Relaxed crystal structures

Bi3O4Cl (C2/c), relaxed in r2SCAN+rVV10:
{"group": "C2/c", "cell": {"a": 19.224, "b": 5.647, "c": 5.676, "beta": 105.94}, "sites": [["Bi", "4e", 0, 0.7111, 0.25], ["Bi", "8f", 0.1465, 0.2098, 0.4327], ["O", "8f", 0.0662, 0.436, 0.4887], ["O", "8f", 0.0925, 0.038, 0.1036], ["Cl", "4c", 0.25, 0.25, 0]]}

Bi2ReO6Cl (P-3m1), relaxed in r2SCAN+rVV10:
{"group": "P-3m1", "cell": {"a": 5.447, "c": 8.177}, "sites": [["Re", "1a", 0, 0, 0], ["Bi", "2d", "1/3", "2/3", 0.282], ["O", "6i", 0.1593, 0.3186, 0.1309], ["Cl", "1b", 0, 0, 0.5]]}

Bi2NpO6Cl (P-3m1), relaxed in r2SCAN+rVV10:
{"group": "P-3m1", "cell": {"a": 5.651, "c": 8.347}, "sites": [["Np", "1a", 0, 0, 0], ["Bi", "2d", "1/3", "2/3", 0.2882], ["O", "6i", 0.1649, 0.3298, 0.1396], ["Cl", "1b", 0, 0, 0.5]]}

Bi2NpO6Cl (P-3), no spin, relaxed in r2SCAN+rVV10:
{"group": "P-3", "cell": {"a": 5.055, "c": 8.432}, "sites": [["Np", "1a", 0, 0, 0], ["Bi", "2d", "1/3", "2/3", 0.286], ["O", "6g", 0.3156, 0.3211, 0.142], ["Cl", "1b", 0, 0, 0.5]]}

BaBi2O4Cl (Cmmm), relaxed in r2SCAN+rVV10:
{"group": "Cmmm", "cell": {"a": 5.318, "b": 5.714, "c": 9.83}, "sites": [["Ba", "2a", 0, 0, 0], ["Bi", "4l", 0, 0.5, 0.3003], ["O", "8m", 0.25, 0.25, 0.1899], ["Cl", "2d", 0, 0, 0.5]]}

LaBi2O4Cl (P4/mmm), no spin, relaxed in r2SCAN+rVV10:
{"group": "P4/mmm", "cell": {"a": 3.939, "c": 9.048}, "sites": [["La", "1a", 0, 0, 0], ["Bi", "2h", 0.5, 0.5, 0.2859], ["O", "4i", 0, 0.5, 0.1678], ["Cl", "1b", 0, 0, 0.5]]}
